Relaxed surfaces of YMoB4 (Pbam)

Miller indices refer to the conventional cell with roughly a = 6.0 Å, b = 11.7 Å, c = 3.6 Å. A slab's termination, or an adsorbate's site, needn't be the most stable one. Unless it was free, the lattice is the bulk crystal's, which may come from another functional.

A (211) slab (80 B, 20 Mo and 20 Y atoms), relaxed in r2SCAN+rVV10:
120
Lattice="9.4066 0 0 2.7792 11.8521 0 0 0 25.5445" pbc="T T F"
B 12.157 11.812 7.83
B 3.828 5.807 7.894
B 8.22 5.888 7.869
Mo 6.057 6.335 7.869
B 7.942 7.548 7.886
B 7.224 11.709 7.943
Y 7.01 1.167 7.994
B 4.216 1.515 7.989
Y 10.775 7.014 7.988
Mo 2.253 0.368 8.064
B 9.01 3.117 8.222
B 3.199 8.869 8.175
Y 2.372 3.42 8.44
B 9.747 1.602 8.499
B 4.048 7.439 8.516
Y 6.115 9.368 8.462
B 3.638 10.485 8.468
Mo 10.796 10.095 8.553
Mo 7.04 4.174 8.67
B 4.762 4.588 8.676
B 9.287 4.745 8.667
B 8.825 8.819 8.72
B 8.471 10.698 8.693
B 5.096 2.813 8.777
B 5.325 7.215 9.928
B 1.666 1.216 9.994
B 10.43 5.273 10.02
B 5.657 5.487 9.99
B 4.702 11.174 9.987
Mo 3.325 5.872 10.107
B 10.023 8.49 10.15
B 9.503 11.381 10.051
Mo 11.889 11.812 10.082
B 6.317 2.611 10.264
Y 4.321 0.703 10.407
Y 8.062 6.602 10.35
B 10.741 6.952 10.742
B 7.063 1.092 10.817
Y 9.019 2.969 10.8
Y 3.372 8.916 10.774
Mo 8.065 9.666 10.835
Mo 4.354 3.741 10.857
B 6.652 4.34 10.945
B 10.401 10.089 10.853
B 2.013 4.132 10.988
B 5.744 10.223 11.045
B 2.362 2.403 11.108
B 6.061 8.416 11.059
B 8.275 0.73 12.2
B 2.9 4.998 12.245
B 2.561 6.759 12.178
B 11.355 10.761 12.212
B 7.675 4.814 12.343
Mo 9.99 5.414 12.371
B 7.26 8.055 12.433
B 6.711 10.908 12.378
Mo 9.058 11.327 12.389
B 3.561 2.21 12.511
Y 5.29 6.167 12.539
Y 1.55 0.24 12.589
Y 6.255 2.527 13.006
B 7.984 6.484 13.034
Y 9.995 8.453 12.955
B 4.285 0.639 13.112
Mo 1.555 3.28 13.173
B 3.87 3.88 13.202
Mo 5.266 9.219 13.155
B 7.613 9.637 13.167
B 8.645 3.696 13.3
B 3.27 7.963 13.344
B 2.969 9.785 13.332
B 8.984 1.934 13.366
B 9.183 6.291 14.436
B 5.484 0.278 14.485
B 8.58 10.323 14.499
B 4.893 4.353 14.6
B 9.532 4.562 14.557
Mo 7.191 4.953 14.688
Y 2.526 5.725 14.744
B 4.482 7.602 14.727
B 3.923 10.457 14.692
Mo 6.259 10.88 14.71
B 0.804 1.742 14.803
Y 10.952 11.63 14.771
Y 7.224 7.991 15.138
Y 3.483 2.092 15.194
B 5.228 6.083 15.281
B 1.522 0.204 15.395
Mo 8.22 2.822 15.438
B 1.115 3.421 15.524
Mo 2.435 8.734 15.462
B 4.821 9.165 15.493
B 6.22 1.479 15.617
B 5.888 3.207 15.554
B 9.879 7.478 15.551
B 9.622 9.371 15.557
B 6.449 5.881 16.767
B 5.499 11.727 16.825
B 2.258 3.949 16.877
B 6.783 4.105 16.869
Mo 4.505 4.52 16.874
B 5.853 9.847 16.852
B 7.497 1.255 17.029
B 1.798 7.092 17.045
Mo 3.528 10.451 16.992
Y 9.172 5.273 17.105
B 10.686 10.061 17.076
Y 8.209 11.178 17.082
B 2.535 5.577 17.323
B 11.125 11.677 17.369
Mo 9.292 8.326 17.48
Y 0.769 1.68 17.556
B 7.329 7.178 17.555
Y 4.535 7.527 17.551
B 7.1 8.837 17.602
B 3.603 1.146 17.658
Mo 5.488 2.358 17.676
B 3.325 2.806 17.675
B 7.717 2.887 17.651
B 2.167 8.734 17.715

A (041) slab (80 B, 20 Mo and 20 Y atoms), relaxed in r2SCAN+rVV10:
120
Lattice="6.0166 0 0 0 18.5544 0 0 0 25.5211" pbc="T T F"
B 5.378 4.577 7.806
B 3.646 13.855 7.806
B 4.393 9.001 7.935
B 4.632 18.278 7.935
Y 3.774 2.403 7.953
Mo 5.251 6.871 8.039
B 0.055 9.002 7.95
Y 5.251 11.681 7.953
Mo 3.774 16.148 8.039
B 2.954 18.279 7.95
B 2.261 4.561 8.18
B 0.747 13.838 8.18
B 3.79 5.184 8.427
Y 2.242 7.512 8.448
B 5.234 14.462 8.427
Y 0.767 16.789 8.448
B 0.754 5.27 8.544
B 2.255 14.547 8.544
Mo 0.785 2.962 8.56
Mo 2.223 12.239 8.56
B 1.743 0.793 8.726
B 5.851 0.76 8.681
B 3.174 10.038 8.681
B 1.266 10.07 8.726
B 5.32 1.888 10.033
B 0.211 6.41 10.008
B 4.292 6.423 9.952
B 3.705 11.165 10.033
B 2.798 15.687 10.008
B 4.733 15.7 9.952
Mo 5.243 4.304 10.055
Mo 3.782 13.582 10.055
B 2.214 1.973 10.18
B 0.795 11.25 10.18
Y 5.269 8.976 10.376
Y 3.756 18.253 10.376
Mo 0.771 0.214 10.839
B 3.817 2.461 10.755
Y 2.233 4.732 10.777
Mo 2.237 9.491 10.839
B 5.208 11.738 10.755
Y 0.775 14.01 10.777
B 0.69 2.587 10.864
B 2.318 11.864 10.864
B 3.159 7.279 11.03
B 5.866 16.557 11.03
B 1.317 7.309 11.088
B 1.692 16.586 11.088
B 0.152 3.641 12.216
B 4.297 3.597 12.154
B 2.856 12.918 12.216
B 4.728 12.874 12.154
Mo 5.256 1.442 12.356
B 3.693 8.34 12.35
Mo 3.769 10.719 12.356
B 5.332 17.617 12.35
B 0.815 8.452 12.464
B 2.193 17.73 12.464
Y 5.25 6.183 12.568
Y 3.775 15.461 12.568
Y 2.242 1.923 12.953
Y 0.767 11.2 12.953
B 5.201 8.931 13.057
B 3.824 18.208 13.057
Mo 2.247 6.664 13.165
B 2.324 9.043 13.171
Mo 0.761 15.942 13.165
B 0.685 18.321 13.171
B 3.161 4.465 13.305
B 5.864 13.742 13.305
B 1.289 4.509 13.368
B 1.72 13.787 13.368
B 4.325 0.797 14.434
B 4.7 10.074 14.434
B 0.151 0.827 14.491
B 2.857 10.104 14.491
Y 5.242 3.374 14.745
B 3.698 5.519 14.657
Mo 3.779 7.892 14.683
Y 3.783 12.651 14.745
B 5.327 14.797 14.657
Mo 5.245 17.17 14.683
B 0.808 5.645 14.766
B 2.2 14.922 14.766
Y 0.747 8.407 15.146
Y 2.261 17.685 15.146
B 5.222 6.134 15.342
B 3.803 15.411 15.342
B 3.219 1.696 15.513
Mo 2.235 3.802 15.466
B 2.312 6.218 15.489
B 5.806 10.973 15.513
Mo 0.773 13.079 15.466
B 0.696 15.495 15.489
B 1.284 1.683 15.569
B 1.725 10.96 15.569
B 2.843 7.346 16.84
B 4.751 7.313 16.796
B 0.166 16.623 16.84
B 4.274 16.59 16.796
B 3.762 2.836 16.977
Mo 3.794 5.144 16.961
B 5.263 12.113 16.977
Mo 5.231 14.422 16.961
Y 5.25 0.594 17.073
B 0.782 2.922 17.094
Y 3.775 9.871 17.073
B 2.226 12.199 17.094
B 5.27 3.545 17.341
B 3.755 12.823 17.341
Mo 2.243 1.235 17.482
Mo 0.765 10.512 17.482
Y 0.766 5.703 17.568
B 1.624 8.383 17.586
B 5.962 8.381 17.571
Y 2.243 14.98 17.568
B 1.384 17.66 17.586
B 3.063 17.659 17.571
B 2.37 3.529 17.715
B 0.638 12.806 17.715

A (110) slab (32 B, 8 Mo and 8 Y atoms), relaxed in r2SCAN+rVV10:
48
Lattice="3.6154 0 0 0 13.0891 0 0 0 25.7468" pbc="T T F"
Y 0 7.375 7.652
B 1.808 5.435 7.806
B 1.808 3.777 8.161
B 1.808 9.236 8.541
Y 0 1.555 9.017
Mo 0 4.66 8.995
B 1.808 12.664 9.207
B 1.808 10.873 9.266
B 1.808 6.247 9.4
B 1.808 7.953 9.735
B 1.808 3.332 9.841
Mo 0 9.505 9.839
Mo 0 11.933 10.319
B 1.808 4.955 10.606
B 1.808 0.337 10.79
B 1.808 2.079 11.09
B 1.808 10.526 11.063
Mo 0 3.642 11.309
Y 0 6.743 11.406
B 1.808 8.793 11.386
B 1.808 12.032 11.987
B 1.808 4.821 12.337
B 1.808 3.009 12.718
Y 0 0.877 12.753
B 1.808 8.054 13.028
Y 0 10.185 12.994
B 1.808 6.241 13.41
B 1.808 12.119 13.76
Y 0 4.32 14.341
B 1.808 2.269 14.361
Mo 0 7.421 14.438
B 1.808 0.537 14.683
B 1.808 8.983 14.657
B 1.808 10.725 14.957
B 1.808 6.108 15.14
Mo 0 12.218 15.427
Mo 0 1.558 15.908
B 1.808 7.73 15.906
B 1.808 3.109 16.012
B 1.808 4.816 16.347
B 1.808 0.189 16.481
B 1.808 11.487 16.54
Y 0 9.507 16.73
Mo 0 6.403 16.752
B 1.808 1.826 17.206
B 1.808 7.286 17.586
B 1.808 5.628 17.941
Y 0 3.688 18.095

A (131) slab (80 B, 20 Mo and 20 Y atoms), relaxed in r2SCAN+rVV10 with the first 44 atoms held:
120
Lattice="7.0193 0 0 -1.4328 14.8848 0 0 0 27.3188" pbc="T T F"
B 3.634 7.276 11.441
B 0.242 10.594 11.484
B 1.621 9.498 11.668
B 5.248 12.815 11.712
B 6.212 5.28 11.828
Y 2.518 12.126 11.76
Mo 4.494 3.606 11.868
Y 1.372 0.031 12.008
B 2.337 2.634 12.131
B 4.268 14.279 12.129
B 3.639 1.426 12.166
B -0.172 12.148 12.408
Mo 5.104 10.551 12.49
B 4.097 8.427 12.718
B 2.922 9.729 12.855
Mo 1.915 7.605 13.082
B 0.172 6.008 13.164
B 6.115 0.638 13.441
B 4.813 1.845 13.406
B 2.751 3.877 13.444
Y 0.06 3.24 13.565
B 0.807 12.876 13.744
Mo 2.525 14.55 13.705
Y 4.501 6.03 13.812
B 1.772 5.341 13.861
B 5.399 8.658 13.904
B -0.242 7.562 14.089
B 3.385 10.88 14.132
B 4.35 3.344 14.248
Y 0.656 10.19 14.18
Mo 2.632 1.671 14.288
Y 5.097 12.98 14.428
B 2.406 12.343 14.549
B 0.475 0.698 14.551
B 0.344 14.375 14.587
B 4.985 10.212 14.828
Mo 3.242 8.615 14.91
B 2.235 6.492 15.138
B 1.06 7.793 15.275
Mo 0.053 5.67 15.502
B 5.329 4.073 15.584
B 1.518 14.795 15.826
B 0.889 1.942 15.864
B 2.82 13.587 15.862
Mo 1.334 13.974 7.752
B 0.609 12.099 7.892
B -0.592 13.436 8.032
Mo 5.519 11.325 8.279
B 3.912 9.828 8.444
B 1.361 5.59 8.713
Y 3.763 7.092 8.723
B 2.627 4.465 8.822
Mo 0.642 3.491 8.878
B -0.6 7.664 8.876
Y 1.218 9.795 8.925
B 6.09 1.873 9.034
B 5.531 9.14 9.034
B 2.033 12.436 9.147
B 3.44 11.405 9.257
Y 4.303 14.065 9.33
B 0.969 7.133 9.419
B 0.018 14.675 9.375
Y 3.236 1.941 9.548
Mo 6.304 5.503 9.509
B 0.556 1.278 9.727
B 5.474 3.353 9.689
B 4.151 4.585 9.659
B 1.656 14.049 10.016
Mo -0.057 12.485 10.055
B 5.981 10.351 10.293
B 4.771 11.666 10.428
B 2.035 7.916 10.736
Mo 3.771 9.519 10.668
B 0.963 2.56 11.012
B -0.343 3.759 10.982
B 4.558 5.812 11.044
Y 1.903 5.189 11.225
Mo 5.808 1.583 11.288
B 2.663 14.809 11.323
Y -0.656 7.959 11.453
Y 5.221 1.326 15.939
Y 2.657 4.078 16.184
B 5.939 10.941 16.183
Mo 0.654 12.61 16.166
B -0.088 3.413 16.269
B 3.535 6.738 16.341
B 4.925 5.623 16.499
Y 5.8 8.267 16.54
B 1.533 8.946 16.552
B 2.475 1.412 16.692
Mo -0.661 14.639 16.716
Y 3.243 11.027 16.767
B 0.594 10.41 16.958
B 5.483 12.462 17.02
B 4.182 13.662 16.983
B 3.106 8.285 17.298
Mo 1.375 6.675 17.391
B 0.39 4.551 17.5
B 6.217 5.865 17.627
B 3.554 2.193 18.02
Mo 5.222 3.746 18.012
B 6.009 0.101 18.274
B 0.992 11.648 18.344
B -0.338 12.873 18.316
Y 1.914 14.297 18.442
B 5.126 1.579 18.478
Mo 5.855 10.71 18.489
B 1.751 4.751 18.647
B 4.156 9.076 18.619
Y 0.736 2.176 18.671
B 3.139 3.797 18.712
B -0.395 7.09 18.855
B 0.187 5.433 19.037
Y 4.016 6.31 18.959
B -0.916 14.39 18.96
B 5.718 8.494 19.131
Mo 4.508 12.747 19.109
Y 1.359 9.197 19.205
B 2.521 11.777 19.17
B 3.778 10.648 19.286

A (141) slab (80 B, 20 Mo and 20 Y atoms), relaxed in r2SCAN+rVV10 with the first 43 atoms held:
120
Lattice="7.0193 0 0 0.4294 16.9936 0 0 0 25.4831" pbc="T T F"
Mo 3.778 8.712 10.926
B 1.69 13.304 10.906
B 6.131 15.453 10.933
Y 1.802 16.101 10.904
B 4.784 10.846 11.003
B 3.639 0.466 11.26
Mo 4.494 2.666 11.275
B 2.337 1.666 11.397
B 3.634 6.36 11.375
Y 6.363 7.049 11.425
B 6.212 4.328 11.474
B 1.621 8.526 11.916
B 7.261 9.637 11.89
B 2.669 13.835 12.332
Y 2.518 11.114 12.381
B 5.248 11.804 12.431
B 6.544 16.497 12.409
B 4.813 0.704 12.546
Mo 4.388 15.497 12.531
B 4.097 7.317 12.802
Y 0.06 2.062 12.902
B 2.751 2.71 12.873
B 0.172 4.859 12.9
Mo 5.104 9.451 12.88
Mo 1.915 6.452 13.046
B 6.847 11.044 13.026
Y 6.959 13.841 13.024
B 2.922 8.586 13.123
B 4.268 13.193 13.053
Mo 2.632 0.406 13.394
B 2.206 15.199 13.379
B 1.772 4.099 13.494
Y 4.501 4.789 13.544
B 0.904 16.399 13.516
B 4.35 2.068 13.593
B 6.778 6.266 14.036
B 5.399 7.377 14.009
Y 0.656 8.854 14.501
B 0.807 11.575 14.452
B 4.682 14.237 14.529
B 3.385 9.543 14.551
Mo 2.525 13.237 14.651
B 3.381 15.437 14.666
B 5.068 13.107 7.833
B 3.89 14.12 7.988
B 6.643 12.848 8.125
B 6.03 1.312 8.212
Y 6.208 15.568 8.156
Mo 0.62 2.937 8.319
B 2.609 3.916 8.388
B 1.347 5.047 8.43
B 1.801 16.113 8.381
B 0.76 11.731 8.544
Y 3.212 1.318 8.742
Y 3.754 6.559 8.667
Mo 1.586 13.796 8.717
B 0.527 0.586 8.763
B 3.97 9.36 8.802
Mo 5.565 10.912 8.772
B 3.356 15.482 8.788
B 6.41 7.109 8.857
B 5.461 2.717 9.077
B 4.137 3.937 9.228
Mo 6.287 4.872 9.2
B 5.552 8.581 9.222
Y 1.241 9.247 9.246
B 0.969 6.496 9.33
B 3.454 10.746 9.805
B 2.052 11.807 9.756
B 4.51 16.083 10.212
B 0.964 1.752 10.283
Y 4.355 13.351 10.343
Mo 5.81 0.746 10.386
B 6.677 2.944 10.423
B 7.136 14.104 10.397
B 5.999 9.589 10.66
Mo 6.97 11.764 10.694
B 4.553 4.968 10.766
B 2.038 7.098 10.762
Y 1.902 4.333 10.874
B 2.231 5.056 14.932
Y 5.699 16.812 14.944
B 0.919 0.467 14.997
B 5.323 2.598 14.997
Mo 3.253 7.214 15.003
Y 5.114 11.574 15.055
Mo 7.049 4.153 15.202
B 4.984 8.805 15.166
B 2.464 10.939 15.159
B 1.023 6.312 15.261
B 0.344 12.966 15.504
Mo 1.216 15.164 15.522
B 7.009 1.844 15.628
B 6.057 14.161 15.638
Y 2.666 2.54 15.68
B 2.949 16.825 15.723
B 3.539 5.136 16.141
B 4.942 4.086 16.178
B 6.045 9.407 16.592
Y 5.774 6.609 16.71
B 1.459 7.328 16.7
Mo 0.722 11.03 16.727
B 2.874 11.969 16.701
B 1.55 13.194 16.849
B 3.703 0.431 16.958
B 0.472 2.858 17.103
Mo 1.404 5.013 17.123
B 3.027 6.546 17.12
B 0.597 8.787 17.063
Mo 5.363 2.081 17.159
Y 3.805 14.602 17.166
B 6.471 15.307 17.154
Y 3.265 9.349 17.259
B 6.334 4.102 17.387
B 5.663 10.857 17.495
B 4.402 11.989 17.538
B 5.574 16.786 17.494
Mo 6.389 12.969 17.608
Y 0.727 0.292 17.7
B 0.962 14.59 17.712

A (201) slab (80 B, 20 Mo and 20 Y atoms), relaxed in r2SCAN+rVV10:
120
Lattice="9.4066 0 0 0 11.6243 0 0 0 26.6394" pbc="T T F"
B 7.902 8 7.917
B 3.199 9.437 7.917
Mo 6.039 6.823 8.136
Y 1.369 7.534 8.12
Y 6.072 9.902 8.12
Mo 1.336 10.614 8.136
B 3.832 6.315 8.242
B 8.203 6.367 8.217
B 3.499 11.07 8.217
B 8.535 11.121 8.242
B 4.058 8.048 8.512
B 8.762 9.389 8.512
B 4.339 2.087 9.101
B 9.042 3.725 9.101
B 4.593 0.398 9.206
B 0.066 0.572 9.234
Y 7.089 1.751 9.241
Y 2.386 4.062 9.241
B 4.77 5.241 9.234
B 9.297 5.414 9.206
Mo 2.349 0.968 9.351
Mo 7.052 4.844 9.351
B 0.424 2.3 9.689
B 5.127 3.512 9.689
B 5.324 8.081 9.969
B 0.62 9.355 9.969
B 1.034 6.186 10.439
B 5.665 6.392 10.367
Mo 3.336 6.796 10.39
Mo 8.039 10.64 10.39
B 0.961 11.045 10.367
B 5.737 11.251 10.439
Y 8.072 7.557 10.515
Y 3.369 9.879 10.515
B 1.349 7.966 10.836
B 6.053 9.47 10.836
B 1.622 2.202 11.192
B 6.325 3.611 11.192
B 1.956 0.356 11.536
Mo 9.072 0.976 11.54
Mo 4.368 4.837 11.54
B 6.659 5.456 11.536
B 6.723 0.561 11.599
B 2.02 5.252 11.599
Y 4.325 1.734 11.658
Y 9.029 4.078 11.658
B 7.06 2.239 12.046
B 2.356 3.573 12.046
B 2.564 8.053 12.277
B 7.267 9.384 12.277
B 2.907 6.342 12.666
Mo 0.582 6.776 12.722
Y 5.296 7.548 12.74
Y 0.592 9.888 12.74
Mo 5.285 10.66 12.722
B 7.61 11.094 12.666
B 7.675 6.195 12.819
B 2.971 11.242 12.819
B 7.987 7.97 13.181
B 3.284 9.467 13.181
B 8.261 2.158 13.458
B 3.558 3.654 13.458
B 8.574 0.382 13.821
B 3.87 5.43 13.821
Mo 6.26 0.964 13.917
Y 1.546 1.736 13.899
Y 6.249 4.076 13.899
Mo 1.556 4.848 13.917
B 3.935 0.53 13.973
B 8.638 5.282 13.973
B 4.278 2.241 14.363
B 8.981 3.571 14.363
B 9.189 8.051 14.594
B 4.485 9.385 14.594
B 0.118 6.373 15.04
Y 2.516 7.547 14.982
Y 7.22 9.89 14.982
B 4.822 11.064 15.04
B 4.886 6.168 15.103
Mo 7.177 6.788 15.1
Mo 2.473 10.649 15.1
B 0.183 11.268 15.103
B 5.22 8.014 15.448
B 0.517 9.423 15.448
B 5.492 2.154 15.803
B 0.789 3.658 15.803
Y 8.176 1.745 16.125
Y 3.473 4.067 16.125
B 5.808 0.373 16.2
Mo 3.506 0.984 16.249
Mo 8.209 4.828 16.249
B 1.104 5.439 16.2
B 1.177 0.58 16.273
B 5.88 5.233 16.273
B 1.518 2.269 16.67
B 6.221 3.543 16.67
B 6.418 8.112 16.95
B 1.714 9.325 16.95
Mo 4.493 6.78 17.289
Mo 9.196 10.656 17.289
B 2.248 6.21 17.433
B 6.775 6.384 17.405
Y 9.159 7.563 17.399
Y 4.456 9.874 17.399
B 2.072 11.053 17.405
B 6.951 11.226 17.433
B 2.503 7.9 17.539
B 7.206 9.537 17.539
B 2.783 2.236 18.128
B 7.487 3.576 18.128
B 3.01 0.503 18.397
B 8.045 0.555 18.423
B 3.342 5.258 18.423
B 7.713 5.309 18.397
Mo 0.803 1.011 18.504
Y 5.473 1.722 18.52
Y 0.769 4.09 18.52
Mo 5.506 4.801 18.504
B 8.346 2.187 18.723
B 3.643 3.625 18.723

A (010) slab (16 B, 4 Mo and 4 Y atoms), relaxed in r2SCAN+rVV10:
24
Lattice="3.6154 0 0 0 6.0166 0 0 0 25.6072" pbc="T T F"
B 1.808 0.039 7.821
B 1.808 1.712 7.863
Y 0 3.733 8.16
Mo 0 0.767 8.832
B 1.808 5.279 9.352
B 1.808 2.201 9.581
B 1.808 3.796 10.266
B 1.808 0.671 10.482
Mo 0 5.239 10.846
Y 0 2.23 11.641
B 1.808 4.283 12.057
B 1.808 0.132 12.15
B 1.808 1.274 13.55
B 1.808 3.141 13.457
Y 0 5.238 13.966
Mo 0 2.231 14.761
B 1.808 3.679 15.125
B 1.808 0.788 15.341
B 1.808 5.209 16.026
B 1.808 2.271 16.256
Mo 0 3.775 16.776
Y 0 0.725 17.447
B 1.808 4.72 17.744
B 1.808 3.047 17.787

A (221) slab (80 B, 20 Mo and 20 Y atoms), relaxed in r2SCAN+rVV10 with the first 45 atoms held:
120
Lattice="9.4066 0 0 -3.8483 12.5106 0 0 0 26.0775" pbc="T T F"
B 4.897 2.524 11.237
B 0.118 2.725 11.219
B -2.337 10.793 11.253
Mo 7.202 3.098 11.404
Y 3.483 0.147 11.504
B -0.228 4.455 11.46
Y 2.504 3.814 11.697
B 2.366 12.017 11.74
Mo 8.191 0.864 11.796
B 4.476 5.679 11.947
B 5.869 1.236 11.982
B 1.089 1.438 11.963
B 5.206 4.051 12.244
B -0.835 8.381 12.237
B 3.945 8.515 12.389
Mo 6.267 8.913 12.51
Y 7.207 5.983 12.559
B -1.144 10.183 12.554
B 0.503 5.435 12.795
Mo 2.498 6.704 12.839
Y 1.559 9.635 12.79
B 4.821 7.102 12.96
B 0.194 7.236 13.112
B 3.56 11.567 13.105
B 2.118 1.669 13.386
B 6.745 1.871 13.368
B 4.29 9.938 13.402
Mo 4.423 2.243 13.553
B 6.4 3.601 13.609
Y -3.145 11.803 13.653
Y -0.275 2.959 13.845
Mo 5.412 0.009 13.945
B -0.413 11.162 13.889
B 3.09 0.381 14.13
B 7.717 0.583 14.112
B 1.696 4.824 14.096
B 2.427 3.196 14.393
B 5.792 7.527 14.386
B 1.165 7.661 14.537
Y 4.428 5.128 14.708
Mo 3.488 8.058 14.658
B 5.484 9.328 14.703
B 7.13 4.58 14.944
Y -1.221 8.78 14.938
Mo -0.281 5.849 14.988
B 0.724 8.842 7.826
B 0.687 7.226 7.858
B -0.037 10.262 8.083
B 4.442 10.06 8.206
B 1.383 5.884 8.279
Y 3.365 7.689 8.263
Mo 2.237 10.482 8.401
Mo -1.435 8.339 8.512
Y -2.423 11.378 8.491
B 4.195 11.676 8.534
B 6.098 7.192 8.638
B 5.692 8.957 8.772
B 3.464 0.735 9.029
B 0.339 11.685 9.053
B 2.721 3.496 9.16
B 7.746 3.456 9.24
Mo 0.49 3.986 9.198
Y 6.246 0.973 9.343
B 2.507 5.206 9.34
B 8.93 0.335 9.549
Y 5.316 4.678 9.495
Mo 1.509 1.712 9.667
B 8.634 2.085 9.774
B 3.777 2.266 9.764
B 7.243 6.525 9.837
B -1.463 4.931 10.144
B 2.003 9.261 10.164
B -2.672 9.392 10.213
Mo -0.318 9.79 10.293
B 1.644 11.057 10.439
Y 0.563 6.848 10.483
B 3.306 6.245 10.64
Mo 5.27 7.546 10.703
B -1.783 7.974 10.791
Y 4.358 10.491 10.772
B 2.972 8.066 10.963
B -3.081 12.395 10.968
B 2.049 6.238 15.136
B 6.836 6.411 15.264
B 0.801 10.712 15.263
B 8.763 0.83 15.535
B 3.988 1.013 15.535
B 1.531 9.095 15.557
Mo 1.665 1.388 15.695
Y 3.497 10.965 15.708
B 3.652 2.748 15.786
Y 6.361 2.133 16.008
B 6.206 10.314 16.028
Mo -1.203 11.665 16.088
B -0.993 3.969 16.267
B -3.535 12.038 16.273
B 1.122 12.244 16.289
B -0.307 2.369 16.501
B 3.063 6.666 16.611
Mo 0.747 7.233 16.83
B 4.488 3.852 16.932
Y 1.692 4.258 16.905
B -1.509 6.835 16.852
B 2.737 8.518 16.898
Mo 6.502 5.065 17.009
Y 5.417 7.92 17.084
B -0.644 5.421 17.25
B 4.283 5.506 17.237
B -1.907 9.849 17.398
B -1.064 8.37 17.467
B 2.335 12.454 17.583
B 1.23 0.175 17.704
B 0.813 1.859 17.762
Mo 8.362 0.575 17.856
B 3.62 9.625 17.963
Y 0.789 10.165 17.959
Y 3.569 1.253 18.109
Mo 5.486 10.838 18.192
B 3.288 11.25 18.293
B -1.64 11.37 18.293

A (111) slab (64 B, 16 Mo and 16 Y atoms), relaxed in r2SCAN+rVV10 with the first 36 atoms held:
96
Lattice="7.0193 0 0 1.8622 12.0303 0 0 0 27.3013" pbc="T T F"
B 3.839 1.304 11.451
B 2.951 4.062 11.634
B 6.68 11.826 11.658
B 2.488 5.773 11.802
Mo 5.21 8.406 12.015
Y 3.951 11.214 11.98
B 4.253 2.97 12.153
B 1.674 9.701 12.343
Mo 0.77 4.257 12.512
B 8.28 11.496 12.564
B 3.467 6.977 12.732
Mo 2.096 2.186 12.785
B 3.053 8.772 12.953
B 5.632 3.472 13.144
Y 7.796 7.258 13.317
Mo 6.537 10.066 13.282
B 0.377 0.67 13.494
B 5.067 6.646 13.639
B 6.934 2.381 13.663
B 6.046 5.139 13.846
B 4.355 9.46 13.946
Y 4.667 1.04 14.078
Y 3.355 4.604 14.213
B 5.53 8.214 14.345
B 1.977 0.505 14.445
B 1.089 3.263 14.629
B 4.818 11.028 14.652
B 7.645 4.974 14.797
Mo 3.348 7.608 15.009
Y 2.089 10.416 14.974
B 2.391 2.172 15.147
B 6.831 8.903 15.338
Mo 5.927 3.458 15.506
B 6.418 10.697 15.559
B 1.605 6.179 15.727
Mo 0.234 1.388 15.779
B 1.76 8.158 8.002
Y 1.286 2.562 8.221
B 2.668 6.778 8.176
B 7.969 11.105 8.207
Y 7.073 6.192 8.293
B 2.179 9.743 8.505
B 5.729 2.075 8.746
B 6.657 0.605 8.772
B 4.751 4.824 8.781
B 4.342 6.49 8.888
Mo 7.108 9.218 8.931
Y 3.925 0.048 8.986
B 6.056 3.742 9.102
B 3.504 10.501 9.328
B 1.274 0.238 9.509
Mo 2.667 5.091 9.512
B 5.348 7.772 9.655
Mo 3.993 2.973 9.789
B 4.915 9.585 9.896
B 7.509 4.292 10.105
Mo 8.376 10.876 10.324
Y 2.723 8.098 10.396
B 2.245 1.467 10.477
B 6.903 7.442 10.647
B 1.776 3.185 10.652
B 7.896 5.937 10.84
B 6.203 10.267 10.921
Y 6.557 1.81 11.153
Y 5.238 5.413 11.276
B 7.387 9.004 11.306
B 8.22 7.98 15.954
B 3.768 2.67 16.151
Y 5.9 6.451 16.203
Mo 4.692 9.268 16.252
B 7.404 11.9 16.493
B 5.079 1.557 16.687
B 3.215 5.852 16.653
B 4.195 4.38 16.812
B 2.513 8.687 16.94
Y 2.765 0.197 16.979
Y 1.466 3.826 17.286
B 3.694 7.437 17.355
B 2.025 11.724 17.42
B 2.964 10.234 17.623
B 6.277 2.476 17.695
B 5.794 4.218 17.792
Y 7.222 9.596 17.939
Mo 1.481 6.868 17.955
B 0.587 1.36 18.132
Mo 4.104 2.665 18.429
B 4.993 8.139 18.371
B 6.732 5.555 18.471
B 4.612 9.948 18.507
Mo 5.471 0.541 18.729
B 6.415 7.157 18.735
B 2.114 1.831 18.857
Y 4.188 5.733 19.2
Mo 2.928 8.612 19.189
B 5.635 11.226 19.153
B 3.367 0.823 19.341
